Relaxed point defects in ZnTiN2 (Pna21)

Each is one defect in a periodic cell, named by the atoms that it adds and removes. Nearby atoms may have rearranged, and its site needn't be the most stable one. Unless it was free, the lattice is the bulk crystal's, which may come from another functional.

One interstitial Ag atom (AgN32Ti16Zn16, net moment 1 μB), relaxed in r2SCAN with the lattice free:
65
Lattice="5.6988 6.5573 5.2121 5.7115 -6.573 -5.2064 5.6935 6.5527 -5.2007" pbc="T T T"
Ti 10.933 2.433 -7.79
N 9.079 2.374 -7.263
N 11.969 0.905 -7.24
N 8.969 -0.76 -7.13
N 11.792 4.002 -7.09
Zn 6.213 -5.761 -5.199
Ti 6.177 -2.514 -5.201
Ti 9.076 -0.886 -5.212
Zn 11.866 0.771 -5.188
Zn 9.083 2.456 -5.225
Ti 11.853 4.101 -5.165
Ti 9.056 5.745 -5.2
Ti 14.704 5.736 -5.177
Zn 6.333 0.562 -4.935
N 8.035 -2.444 -4.659
Ti 6.23 4.169 -4.712
N 5.166 -1.004 -4.612
N 5.253 2.367 -4.59
N 8.186 4.164 -4.634
N 13.695 4.18 -4.626
N 10.911 5.701 -4.637
N 5.114 5.761 -4.638
N 5.304 -4.069 -4.515
N 8.28 0.712 -4.518
N 11.02 2.5 -4.508
N 8.147 7.312 -4.504
N 13.797 7.299 -4.512
Zn 5.167 -0.881 -2.575
Ti 8.155 0.787 -2.597
Ti 10.948 2.422 -2.584
Zn 8.257 4.099 -2.624
Zn 13.721 4.126 -2.586
Zn 10.95 5.781 -2.58
Zn 5.165 5.882 -2.622
Ti 8.127 7.414 -2.561
Ti 13.767 7.38 -2.571
Zn 8.002 -2.463 -2.524
Ti 5.242 2.402 -2.489
N 6.209 4.135 -2.36
N 3.272 2.375 -2.25
N 6.288 0.781 -2.222
N 11.92 0.849 -2.038
N 9.109 2.369 -2.024
N 3.244 -0.788 -1.926
N 8.995 -0.79 -1.91
N 11.793 4.011 -1.916
N 9 5.835 -1.899
N 11.988 7.364 -1.877
N 9.081 8.959 -1.892
N 11.846 10.576 -1.621
Ti 10.984 8.897 -1.342
Ti 6.267 4.165 -0.387
Zn 3.179 2.377 -0.251
N 5.349 2.551 -0.274
Zn 6.234 0.777 -0.099
Zn 9.044 2.439 0.038
Ti 9.024 5.667 0.022
Zn 8.851 9.002 0.251
N 8.005 4.118 0.515
N 5.221 5.594 0.494
N 8.088 7.21 0.665
Ag 4.636 3.347 1.614
Zn 7.956 4.044 2.638
Ti 8.04 7.311 2.577
Zn 5.278 5.689 2.752

Al in place of one Ti atom (AlN32Ti15Zn16, charge -1), relaxed in r2SCAN:
64
Lattice="-5.6532 -6.5248 5.1886 5.6532 -6.5248 5.1886 -5.6532 6.5248 5.1886" pbc="T T T"
Zn -0.495 -0.804 2.598
N -2.326 2.385 3.147
N 0.401 -2.512 3.267
N -2.433 -0.75 3.264
Zn -5.171 -5.67 5.207
Zn 0.483 -5.707 5.19
Zn 3.363 -4.065 5.21
Zn -2.374 -4.033 5.193
Al -5.188 -2.441 5.181
Ti 0.472 -2.443 5.196
Ti -2.382 -0.838 5.198
Zn -5.19 0.775 5.198
Zn -2.34 2.44 5.187
Ti -5.178 4.086 5.198
N -3.382 -2.37 5.719
N -6.153 -0.914 5.721
N -0.514 -0.887 5.749
N -6.148 5.657 5.741
N -3.219 -5.773 5.864
N 2.422 -5.771 5.865
N -6.03 -3.972 5.88
N -0.414 -4.005 5.865
N -3.243 0.747 5.87
N -6.054 2.515 5.862
Zn -3.33 -2.436 7.744
Zn -6.136 -0.82 7.741
Zn -3.308 -8.977 7.791
Zn 2.297 -8.978 7.791
Zn -0.476 -7.362 7.795
Ti -3.297 -5.703 7.788
Ti 2.349 -5.703 7.791
Ti -6.116 -4.072 7.769
Ti -0.477 -4.08 7.79
Zn -0.486 -0.8 7.79
Ti -3.299 0.827 7.793
Ti -6.129 2.444 7.788
N -5.144 -5.653 8.34
N 0.497 -5.645 8.335
N -2.328 -4.125 8.335
N -5.154 0.877 8.338
N -7.975 2.391 8.334
N -2.323 2.39 8.347
N 0.396 -9.048 8.479
N -2.422 -7.268 8.455
N -5.246 -2.506 8.473
N 0.404 -2.512 8.463
N -8.073 -0.749 8.462
N -2.423 -0.742 8.466
Ti -2.329 -7.355 10.388
Zn -5.166 -5.725 10.38
Zn -2.343 -4.075 10.377
Ti -5.179 -2.442 10.39
Ti -8.002 -0.818 10.385
Ti -2.351 -0.816 10.388
N -3.334 -8.917 10.93
N -8.979 -2.389 10.933
N -3.322 -2.385 10.927
N -6.153 -0.87 10.931
N -3.224 -5.781 11.059
N -6.056 -4.015 11.05
Zn -3.31 -8.979 12.97
Ti -3.296 -5.703 12.982
Ti -6.114 -4.063 12.985
N -5.143 -5.645 13.533

Al in place of one Ti atom (AlN32Ti15Zn16, charge +1), loosely relaxed in r2SCAN:
64
Lattice="-5.6532 -6.5248 5.1886 5.6532 -6.5248 5.1886 -5.6532 6.5248 5.1886" pbc="T T T"
Zn -0.486 -0.776 2.602
N 0.375 -2.52 3.23
N -2.357 2.413 3.183
N -2.42 -0.722 3.253
Al -4.955 -2.455 5.004
Zn -4.975 -5.981 5.058
Zn -4.935 1.113 5.081
Zn 0.5 -5.71 5.183
Zn -2.326 -4.065 5.171
Zn 3.297 -4.022 5.186
Ti 0.39 -2.449 5.159
Ti -2.344 -0.804 5.177
Zn -2.296 2.476 5.21
Ti -5.185 4.089 5.206
N -3.286 -2.374 5.714
N -0.504 -0.845 5.724
N -6.066 2.506 5.848
N -6.14 5.672 5.754
N -3.207 -5.767 5.866
N 2.453 -5.737 5.851
N -0.418 -4.033 5.868
N -3.207 0.765 5.89
N -6.298 -3.244 6.028
N -6.375 -1.684 5.952
Zn 2.393 -8.97 7.738
Zn -3.306 -2.441 7.747
Zn -3.327 -8.988 7.781
Zn -0.492 -7.365 7.807
Ti -3.302 -5.708 7.797
Ti 2.364 -5.687 7.771
Ti -0.487 -4.084 7.782
Zn -6.131 -0.855 7.819
Zn -0.498 -0.805 7.75
Ti -3.295 0.826 7.814
Ti -6.13 2.42 7.777
Ti -6.149 -3.953 7.868
N 0.496 -5.671 8.348
N -5.167 -5.584 8.266
N -2.329 -4.141 8.319
N -5.165 0.84 8.318
N -7.968 2.374 8.319
N 0.466 -9.053 8.387
N -2.309 2.398 8.354
N -2.428 -7.298 8.471
N 0.371 -2.508 8.479
N -8.092 -0.754 8.482
N -2.411 -0.739 8.455
N -5.187 -2.487 8.567
Zn -5.122 -5.714 10.344
Zn -2.341 -4.099 10.348
Ti -2.403 -7.48 10.39
Ti -7.968 -0.826 10.398
Ti -2.333 -0.795 10.371
Ti -5.13 -2.428 10.465
N -3.469 -8.926 10.943
N -8.985 -2.378 10.93
N -3.255 -2.381 10.913
N -3.174 -5.826 11.039
N -6.026 -4.033 11.039
N -6.132 -0.857 10.96
Zn -3.356 -8.966 12.988
Ti -3.277 -5.715 12.953
Ti -6.113 -4.07 12.962
N -5.142 -5.638 13.526

Al in place of one Ti atom (AlN32Ti15Zn16, charge +3, atomic moments summing to 1.5 μB), loosely relaxed in r2SCAN:
64
Lattice="-5.6532 -6.5248 5.1886 5.6532 -6.5248 5.1886 -5.6532 6.5248 5.1886" pbc="T T T"
Zn -0.487 -0.79 2.594
N 0.383 -2.515 3.235
N -2.335 2.424 3.154
N -2.42 -0.732 3.259
Al -4.84 -2.498 4.904
Zn -4.978 -6.006 5.044
Zn 3.082 -4.053 5.115
Zn -4.924 1.15 5.075
Zn 0.491 -5.693 5.206
Zn -2.296 -4.087 5.172
Ti 0.39 -2.435 5.159
Ti -2.334 -0.806 5.178
Zn -2.319 2.494 5.214
Ti -5.198 4.091 5.207
N -3.274 -2.393 5.731
N -0.504 -0.845 5.731
N -6.074 2.509 5.85
N -6.149 5.675 5.754
N -3.221 -5.763 5.865
N 2.435 -5.753 5.861
N -0.406 -4.019 5.871
N -3.197 0.771 5.864
N -6.32 -3.171 6.033
N -6.366 -1.846 5.972
Zn 2.431 -8.973 7.711
Zn -3.333 -8.976 7.769
Zn -0.491 -7.345 7.802
Ti -3.299 -5.7 7.794
Ti 2.369 -5.702 7.778
Ti -0.484 -4.082 7.785
Zn -3.289 -2.442 7.758
Zn -0.499 -0.814 7.755
Ti -3.284 0.823 7.788
Ti -6.127 2.431 7.776
Ti -6.129 -3.995 7.988
Zn -6.119 -0.812 8.081
N 0.46 -9.052 8.343
N 0.501 -5.675 8.349
N -5.168 -5.599 8.287
N -2.331 -4.146 8.315
N -5.139 0.868 8.329
N -7.969 2.371 8.322
N -2.297 2.406 8.343
N -2.414 -0.735 8.441
N -2.424 -7.295 8.489
N 0.373 -2.507 8.479
N -8.079 -0.755 8.458
N -5.172 -2.479 8.561
Zn -2.334 -4.096 10.335
Ti -2.429 -7.431 10.376
Zn -5.135 -5.73 10.362
Ti -7.987 -0.825 10.401
Ti -2.333 -0.799 10.358
Ti -5.117 -2.424 10.476
N -3.443 -8.899 10.943
N -8.992 -2.372 10.928
N -3.249 -2.387 10.902
N -6.148 -0.856 10.946
N -3.189 -5.823 11.026
N -6.033 -4.03 10.989
Ti -6.118 -4.082 12.922
Zn -3.371 -8.961 12.999
Ti -3.278 -5.704 12.951
N -5.143 -5.627 13.519

Al in place of one Ti atom (AlN32Ti15Zn16, charge +2, atomic moments summing to 0.8 μB), loosely relaxed in r2SCAN:
64
Lattice="-5.6532 -6.5248 5.1886 5.6532 -6.5248 5.1886 -5.6532 6.5248 5.1886" pbc="T T T"
Zn -0.487 -0.781 2.599
N 0.383 -2.517 3.231
N -2.336 2.417 3.17
N -2.417 -0.726 3.255
Al -4.885 -2.475 4.977
Zn -4.973 -5.991 5.057
Zn -4.923 1.132 5.081
Zn 0.497 -5.706 5.193
Zn -2.304 -4.079 5.174
Zn 3.195 -4.035 5.176
Ti 0.386 -2.444 5.159
Ti -2.333 -0.8 5.178
Zn -2.294 2.486 5.208
Ti -5.19 4.09 5.209
N -3.257 -2.382 5.728
N -0.499 -0.84 5.725
N -6.072 2.507 5.847
N -6.144 5.673 5.755
N -3.207 -5.771 5.869
N 2.441 -5.75 5.858
N -0.407 -4.032 5.872
N -6.378 -1.788 5.921
N -3.196 0.773 5.883
N -6.32 -3.217 5.957
Zn 2.406 -8.968 7.724
Zn -3.32 -8.98 7.781
Zn -0.493 -7.361 7.813
Ti -3.304 -5.707 7.8
Ti 2.366 -5.695 7.777
Ti -0.485 -4.085 7.785
Ti -6.152 -3.967 7.85
Zn -3.293 -2.444 7.754
Zn -0.495 -0.804 7.752
Ti -3.285 0.827 7.807
Ti -6.127 2.428 7.775
Zn -6.133 -0.838 7.973
N -5.182 -5.572 8.262
N -2.332 -4.147 8.318
N -5.154 0.849 8.317
N -7.966 2.375 8.321
N 0.475 -9.046 8.38
N 0.498 -5.674 8.351
N -2.3 2.403 8.365
N -2.426 -7.293 8.497
N -5.195 -2.496 8.539
N 0.37 -2.508 8.481
N -8.084 -0.754 8.462
N -2.412 -0.738 8.45
Zn -5.144 -5.707 10.341
Zn -2.338 -4.098 10.342
Ti -2.432 -7.447 10.407
Ti -7.976 -0.83 10.398
Ti -2.334 -0.8 10.366
Ti -5.13 -2.437 10.46
N -8.984 -2.376 10.932
N -3.26 -2.386 10.903
N -6.139 -0.867 10.948
N -3.467 -8.91 10.95
N -3.199 -5.814 11.036
N -6.027 -4.027 11.038
Zn -3.367 -8.968 12.996
Ti -3.282 -5.703 12.956
Ti -6.11 -4.066 12.961
N -5.141 -5.631 13.531

Sb in place of one Ti atom (N32SbTi15Zn16, charge +1), loosely relaxed in r2SCAN:
64
Lattice="-5.6532 -6.5248 5.1886 5.6532 -6.5248 5.1886 -5.6532 6.5248 5.1886" pbc="T T T"
Zn -0.485 -0.818 2.599
N -2.34 2.386 3.154
N 0.406 -2.515 3.278
N -2.424 -0.756 3.282
Zn -5.165 -5.752 5.177
Zn 0.493 -5.703 5.195
Zn -2.31 -4.11 5.182
Zn 3.28 -4.091 5.183
Sb -5.174 -2.448 5.197
Ti 0.478 -2.445 5.199
Ti -2.322 -0.799 5.194
Zn -5.153 0.856 5.189
Zn -2.363 2.46 5.187
Ti -5.186 4.085 5.2
N -3.287 -2.41 5.779
N -0.495 -0.872 5.752
N -6.155 -0.831 5.777
N -6.16 5.648 5.751
N -3.24 -5.778 5.864
N 2.419 -5.776 5.878
N -6.086 -4.057 5.885
N -0.402 -4.006 5.869
N -3.225 0.742 5.862
N -6.06 2.519 5.872
Zn 2.373 -8.972 7.733
Zn -0.507 -7.3 7.739
Zn -3.317 -8.973 7.785
Ti -3.304 -5.707 7.789
Ti 2.345 -5.71 7.8
Ti -6.139 -4.095 7.845
Ti -0.474 -4.081 7.795
Zn -3.287 -2.453 7.845
Zn -6.159 -0.776 7.84
Zn -0.486 -0.809 7.793
Ti -3.3 0.827 7.79
Ti -6.128 2.448 7.795
N -5.152 -5.658 8.348
N 0.496 -5.652 8.344
N -2.323 -4.149 8.343
N -5.143 0.89 8.347
N -7.985 2.394 8.337
N -2.311 2.393 8.333
N 0.417 -9.016 8.398
N -5.252 -2.506 8.43
N -2.419 -7.273 8.465
N 0.397 -2.511 8.462
N -8.097 -0.744 8.456
N -2.42 -0.735 8.462
Ti -2.38 -7.336 10.382
Zn -5.155 -5.721 10.378
Zn -2.332 -4.081 10.377
Ti -5.18 -2.433 10.362
Ti -8.019 -0.822 10.379
Ti -2.352 -0.812 10.384
N -3.321 -8.912 10.927
N -8.988 -2.386 10.937
N -3.329 -2.388 10.903
N -6.159 -0.873 10.909
N -6.063 -4.009 11.01
N -3.233 -5.776 11.058
Ti -6.143 -4.093 12.918
Zn -3.326 -8.977 12.972
Ti -3.31 -5.695 12.982
N -5.168 -5.625 13.52

Sb in place of one Ti atom (N32SbTi15Zn16, charge -1), loosely relaxed in r2SCAN:
64
Lattice="-5.6532 -6.5248 5.1886 5.6532 -6.5248 5.1886 -5.6532 6.5248 5.1886" pbc="T T T"
Zn -0.511 -0.818 2.595
N -2.408 2.372 3.14
N 0.41 -2.507 3.273
N -2.445 -0.788 3.315
Sb -5.161 -2.51 5.123
Zn -2.454 2.439 5.148
Zn -5.202 -5.68 5.199
Zn 0.509 -5.67 5.172
Zn 3.359 -4.09 5.203
Zn -2.326 -4.044 5.214
Ti 0.494 -2.449 5.197
Zn -5.191 0.794 5.212
Ti -5.181 4.088 5.207
Ti -2.334 -0.827 5.254
N -6.139 5.659 5.749
N -3.25 -5.747 5.849
N -6.173 -0.851 5.848
N -0.476 -0.899 5.771
N 2.415 -5.773 5.88
N -0.391 -3.999 5.88
N -3.247 -2.373 5.909
N -3.259 0.735 5.879
N -6.043 2.514 5.875
N -6.1 -4.074 6.076
N 0.361 -9.07 7.518
Zn 2.374 -8.97 7.68
Zn -0.53 -7.284 7.663
Zn -3.296 -8.965 7.798
Ti -3.284 -5.716 7.777
Ti 2.334 -5.736 7.803
Ti -0.468 -4.083 7.801
Zn -0.459 -0.79 7.81
Ti -3.301 0.859 7.799
Ti -6.13 2.458 7.798
Zn -3.333 -2.437 7.926
Zn -6.134 -0.824 7.877
Ti -6.128 -4.086 8.011
N -5.106 -5.718 8.329
N -2.307 -4.155 8.343
N -5.151 0.908 8.341
N -2.304 2.415 8.329
N 0.479 -5.673 8.352
N -8.126 -0.735 8.428
N -2.394 -0.692 8.449
N -7.98 2.424 8.358
N -2.386 -7.273 8.474
N 0.397 -2.512 8.473
N -5.253 -2.497 8.553
Zn -5.111 -5.803 10.333
Ti -8.049 -0.789 10.345
Ti -2.339 -7.337 10.41
Zn -2.305 -4.094 10.364
Ti -2.325 -0.786 10.359
Ti -5.186 -2.419 10.585
N -6.137 -4.139 10.749
N -3.233 -2.379 10.814
N -6.217 -0.769 10.8
N -3.311 -8.918 10.92
N -8.993 -2.375 10.942
N -3.219 -5.763 11.062
Ti -6.171 -4.138 12.68
Zn -3.329 -8.979 12.954
Ti -3.314 -5.667 12.986
N -5.15 -5.6 13.518

Sb in place of one Ti atom (N32SbTi15Zn16, atomic moments summing to 0.8 μB), loosely relaxed in r2SCAN:
64
Lattice="-5.6532 -6.5248 5.1886 5.6532 -6.5248 5.1886 -5.6532 6.5248 5.1886" pbc="T T T"
Zn -0.493 -0.823 2.589
N -2.369 2.374 3.153
N 0.404 -2.515 3.272
N -2.427 -0.767 3.27
Zn -5.182 -5.735 5.173
Zn 0.489 -5.711 5.178
Zn -2.291 -4.089 5.174
Zn 3.276 -4.096 5.176
Sb -5.14 -2.47 5.182
Ti 0.485 -2.446 5.196
Ti -2.282 -0.786 5.2
Zn -5.16 0.839 5.188
Zn -2.381 2.453 5.177
Ti -5.186 4.086 5.189
N -0.443 -0.853 5.749
N -6.158 5.644 5.742
N -3.239 -5.765 5.839
N -3.163 -2.375 5.802
N -6.196 -0.814 5.756
N 2.405 -5.79 5.866
N -6.137 -4.102 5.921
N -0.381 -4.017 5.871
N -3.237 0.746 5.873
N -6.056 2.522 5.862
Zn 2.361 -8.974 7.719
Zn -0.514 -7.304 7.723
Zn -3.319 -8.966 7.779
Ti -3.305 -5.702 7.765
Ti 2.339 -5.727 7.79
Ti -6.157 -4.113 7.849
Ti -0.472 -4.086 7.79
Zn -3.286 -2.447 7.836
Zn -6.165 -0.791 7.806
Zn -0.476 -0.799 7.784
Ti -3.307 0.831 7.79
Ti -6.126 2.449 7.784
N 0.386 -9.033 8.3
N -5.145 -5.675 8.331
N 0.49 -5.66 8.341
N -2.321 -4.151 8.337
N -5.157 0.884 8.336
N -7.978 2.4 8.329
N -2.326 2.402 8.323
N -2.426 -7.263 8.443
N -5.252 -2.507 8.422
N -8.103 -0.749 8.447
N 0.395 -2.511 8.453
N -2.409 -0.725 8.459
Ti -2.387 -7.323 10.371
Zn -5.132 -5.713 10.355
Zn -2.326 -4.083 10.367
Ti -5.185 -2.432 10.36
Ti -8.025 -0.817 10.367
Ti -2.352 -0.816 10.375
N -3.319 -8.914 10.921
N -6.076 -4.021 10.947
N -8.992 -2.382 10.93
N -3.324 -2.395 10.882
N -6.171 -0.865 10.885
N -3.232 -5.758 11.063
Ti -6.157 -4.094 12.867
Zn -3.328 -8.982 12.959
Ti -3.311 -5.689 12.982
N -5.164 -5.615 13.515

Li in place of one Zn atom (LiN32Ti16Zn15, atomic moments summing to 0.7 μB), loosely relaxed in r2SCAN:
64
Lattice="-5.6532 -6.5248 5.1886 5.6532 -6.5248 5.1886 -5.6532 6.5248 5.1886" pbc="T T T"
Zn -0.489 -0.818 2.582
N -2.269 2.395 3.051
N -2.436 -0.73 3.234
N 0.404 -2.533 3.264
Li -5.356 -5.963 4.954
Zn 3.093 -4.073 5.142
Zn -2.285 -3.973 5.141
Zn -2.345 2.508 5.11
Zn 0.433 -5.726 5.174
Ti 0.456 -2.425 5.187
Ti -2.328 -0.738 5.159
Zn -5.178 0.726 5.198
Ti -5.215 4.052 5.194
Ti -5.061 -2.62 5.269
N -3.242 -2.288 5.744
N 2.386 -5.779 5.845
N -6.141 -1.007 5.752
N -0.504 -0.878 5.753
N -6.246 5.527 5.761
N -3.584 -5.452 5.872
N -0.406 -4.007 5.87
N -3.226 0.812 5.853
N -6.056 2.458 5.858
N -4.783 -4.531 6.087
Ti -6 -4.147 7.712
Zn -3.322 -8.952 7.761
Zn 2.301 -8.958 7.781
Zn -0.485 -7.358 7.801
Ti 2.354 -5.68 7.772
Ti -0.487 -4.091 7.802
Zn -3.31 -2.424 7.788
Zn -6.198 -0.839 7.777
Zn -0.51 -0.839 7.784
Ti -3.314 0.826 7.778
Ti -6.135 2.427 7.774
Ti -3.399 -5.615 7.862
N 0.498 -5.655 8.342
N -5.171 0.849 8.324
N -7.99 2.406 8.317
N -2.452 -7.215 8.389
N -2.336 -4.101 8.37
N -5.25 -2.533 8.436
N -2.339 2.401 8.356
N 0.39 -9.077 8.531
N -5.191 -5.706 8.5
N 0.405 -2.53 8.455
N -2.433 -0.728 8.464
N -8.126 -0.711 8.552
Ti -2.312 -7.367 10.333
Zn -2.354 -4.055 10.408
Ti -5.267 -2.398 10.357
Ti -2.4 -0.852 10.388
Zn -5.163 -5.695 10.5
Ti -8.162 -0.663 10.465
N -3.341 -8.884 10.932
N -3.422 -2.394 10.93
N -8.993 -2.316 10.909
N -6.285 -0.826 10.937
N -3.179 -5.809 11.043
N -6.103 -3.959 11.039
Zn -3.293 -8.959 12.986
Ti -3.32 -5.694 12.962
Ti -6.138 -4.08 12.96
N -5.178 -5.649 13.399

Li in place of one Zn atom (LiN80Ti40Zn39, charge -1), relaxed in r2SCAN:
160
Lattice="0 13.0496 0 5.6532 6.5248 -10.3773 -11.3064 6.5248 -5.1886" pbc="T T T"
Zn -3.32 10.598 -12.975
Zn -6.14 12.249 -13.002
Zn -0.493 12.236 -12.975
Ti -3.291 13.867 -12.988
Ti -6.125 15.5 -12.986
Ti -0.474 15.489 -12.97
Zn -3.316 17.119 -12.973
Zn -6.143 18.764 -12.974
Zn -0.491 18.764 -12.97
Ti -3.3 20.395 -12.963
Ti -6.128 22.016 -12.966
Ti -0.473 22.012 -12.963
N -5.147 13.927 -12.444
N 0.503 13.922 -12.418
N -2.317 15.44 -12.418
N 0.501 20.448 -12.414
N -5.149 20.452 -12.415
N -2.323 21.96 -12.416
N -5.253 10.54 -12.294
N 0.404 10.534 -12.295
N -2.42 12.29 -12.29
N -5.244 17.072 -12.289
N 0.401 17.062 -12.298
N -2.423 18.824 -12.293
Zn -2.336 8.98 -10.375
Zn 3.337 8.972 -10.372
Ti -5.182 10.609 -10.372
Ti 0.471 10.607 -10.369
Ti -8.007 12.229 -10.373
Ti -2.356 12.229 -10.371
Ti 3.297 12.228 -10.368
Zn -5.162 13.861 -10.403
Zn 0.489 13.856 -10.375
Zn -7.988 15.505 -10.38
Zn -2.338 15.502 -10.381
Zn 3.317 15.503 -10.371
Ti -5.18 17.133 -10.37
Ti 0.466 17.128 -10.37
Ti 3.302 18.745 -10.37
Ti -8.008 18.756 -10.365
Ti -2.355 18.755 -10.368
Zn -5.164 20.385 -10.374
Zn 0.498 20.383 -10.371
Zn -7.99 22.027 -10.374
N -3.332 10.663 -9.823
N 2.316 10.663 -9.825
N -6.155 12.177 -9.827
N -0.506 12.172 -9.822
N 5.142 12.186 -9.825
N -3.328 17.189 -9.822
N 2.306 17.177 -9.825
N 5.109 18.637 -9.825
N -6.156 18.699 -9.821
N -0.506 18.699 -9.823
N 2.425 7.278 -9.695
N -6.057 9.036 -9.701
N -0.404 9.033 -9.698
N 5.235 9.09 -9.688
N -3.234 13.803 -9.7
N 2.419 13.8 -9.698
N 5.247 15.545 -9.699
N -6.055 15.556 -9.703
N -0.408 15.554 -9.698
N -3.23 20.329 -9.698
Ti -3.3 7.345 -7.772
Ti 2.356 7.347 -7.775
Ti -6.125 8.968 -7.773
Ti -0.472 8.967 -7.771
Zn -8.973 10.596 -7.78
Zn -3.316 10.597 -7.783
Zn 2.338 10.593 -7.784
Zn -6.143 12.242 -7.788
Zn -0.49 12.24 -7.781
Ti -8.95 13.871 -7.776
Ti -3.299 13.869 -7.775
Ti 2.353 13.868 -7.771
Ti -6.125 15.489 -7.778
Ti -0.473 15.489 -7.771
Zn -8.974 17.123 -7.776
Zn -3.317 17.12 -7.782
Zn 2.337 17.122 -7.786
Zn -6.154 18.765 -7.778
Zn -0.489 18.765 -7.782
Ti -8.962 20.399 -7.761
N -5.149 7.399 -7.227
N 0.501 7.401 -7.227
N -7.968 8.921 -7.23
N -2.324 8.911 -7.228
N 3.328 8.911 -7.228
N -5.148 13.925 -7.227
N 0.503 13.924 -7.225
N -7.974 15.435 -7.229
N -2.324 15.435 -7.228
N 3.328 15.435 -7.229
N 3.23 5.771 -7.106
N -5.248 10.543 -7.109
N 0.403 10.54 -7.104
N -8.074 12.298 -7.11
N -2.422 12.297 -7.106
N 3.229 12.295 -7.106
N -5.25 17.062 -7.111
N 0.402 17.063 -7.108
N -8.08 18.819 -7.109
N -2.424 18.821 -7.107
Ti 0.472 4.082 -5.179
Ti -2.354 5.703 -5.179
Li -10.822 7.339 -5.153
Zn -5.166 7.33 -5.184
Zn 0.492 7.333 -5.186
Zn -8.003 8.967 -5.187
Zn -2.336 8.979 -5.186
Ti -10.836 10.609 -5.179
Ti -5.179 10.609 -5.182
Ti 0.471 10.611 -5.175
Ti -8.006 12.228 -5.181
Ti -2.351 12.229 -5.176
Zn -10.815 13.857 -5.188
Zn -5.161 13.858 -5.185
Zn 0.494 13.859 -5.174
Zn -7.995 15.511 -5.185
Zn -2.33 15.504 -5.184
Ti -10.847 17.133 -5.183
Ti -5.178 17.128 -5.182
Ti -8.009 18.754 -5.177
N 2.324 4.14 -4.635
N -6.142 5.637 -4.636
N -0.506 5.651 -4.635
N -8.974 10.667 -4.632
N -3.33 10.663 -4.635
N 2.322 10.663 -4.633
N -6.155 12.174 -4.634
N -0.506 12.171 -4.628
N -8.991 17.186 -4.63
N -3.327 17.187 -4.632
N -8.825 7.266 -4.501
N -3.228 7.277 -4.513
N 2.425 7.278 -4.514
N -6.051 9.038 -4.519
N -0.404 9.034 -4.516
N -8.881 13.803 -4.511
N -3.227 13.803 -4.516
N 2.43 13.801 -4.516
N -6.058 15.556 -4.512
N -0.401 15.565 -4.519
Ti -0.462 2.431 -2.575
Zn -3.312 4.062 -2.589
Zn -0.489 5.711 -2.591
Ti -3.3 7.343 -2.585
Ti -0.475 8.963 -2.588
Zn -3.316 10.595 -2.592
Zn -0.478 12.264 -2.562
Ti -3.299 13.868 -2.584
N 0.514 13.941 -2.072
N -2.326 2.377 -2.038
N 0.507 7.399 -2.043
N -2.326 8.907 -2.038
N 0.405 4.017 -1.922
N -2.424 5.77 -1.92
N 0.396 10.533 -1.931
N -2.426 12.294 -1.927

Ga in place of one Ti atom (GaN32Ti15Zn16, charge -1), relaxed in r2SCAN:
64
Lattice="-5.6532 -6.5248 5.1886 5.6532 -6.5248 5.1886 -5.6532 6.5248 5.1886" pbc="T T T"
Zn -0.483 -0.804 2.597
N -2.324 2.384 3.148
N 0.41 -2.51 3.269
N -2.421 -0.752 3.262
Zn -5.169 -5.68 5.199
Zn 0.494 -5.705 5.187
Zn 3.357 -4.07 5.202
Zn -2.351 -4.045 5.189
Ga -5.176 -2.44 5.175
Ti 0.484 -2.442 5.197
Ti -2.366 -0.832 5.196
Zn -5.183 0.791 5.194
Zn -2.343 2.441 5.183
Ti -5.171 4.088 5.196
N -3.324 -2.378 5.738
N -6.164 -0.87 5.737
N -0.503 -0.885 5.749
N -6.14 5.655 5.742
N -3.218 -5.772 5.859
N 2.426 -5.773 5.867
N -6.05 -4.011 5.891
N -0.4 -4.007 5.866
N -3.238 0.747 5.87
N -6.046 2.521 5.863
Zn -3.3 -8.973 7.79
Zn 2.326 -8.979 7.773
Zn -0.471 -7.349 7.776
Ti -3.29 -5.703 7.783
Ti 2.357 -5.705 7.791
Ti -6.111 -4.073 7.78
Ti -0.468 -4.081 7.79
Zn -3.31 -2.439 7.758
Zn -6.129 -0.811 7.753
Zn -0.477 -0.8 7.788
Ti -3.292 0.829 7.791
Ti -6.119 2.447 7.788
N -5.134 -5.655 8.341
N 0.505 -5.646 8.336
N -2.316 -4.132 8.337
N -5.144 0.884 8.34
N -7.965 2.389 8.333
N -2.316 2.393 8.341
N 0.411 -9.042 8.413
N -2.411 -7.266 8.449
N -5.236 -2.499 8.466
N 0.411 -2.511 8.46
N -8.072 -0.75 8.46
N -2.412 -0.737 8.467
Ti -2.331 -7.348 10.383
Zn -5.156 -5.727 10.376
Zn -2.331 -4.08 10.375
Ti -5.172 -2.439 10.387
Ti -8.001 -0.816 10.38
Ti -2.342 -0.814 10.387
N -3.324 -8.917 10.928
N -8.973 -2.387 10.933
N -3.31 -2.388 10.913
N -6.15 -0.865 10.916
N -6.055 -4.018 11.029
N -3.223 -5.778 11.059
Zn -3.303 -8.98 12.966
Ti -3.292 -5.702 12.981
Ti -6.112 -4.066 12.96
N -5.139 -5.641 13.528
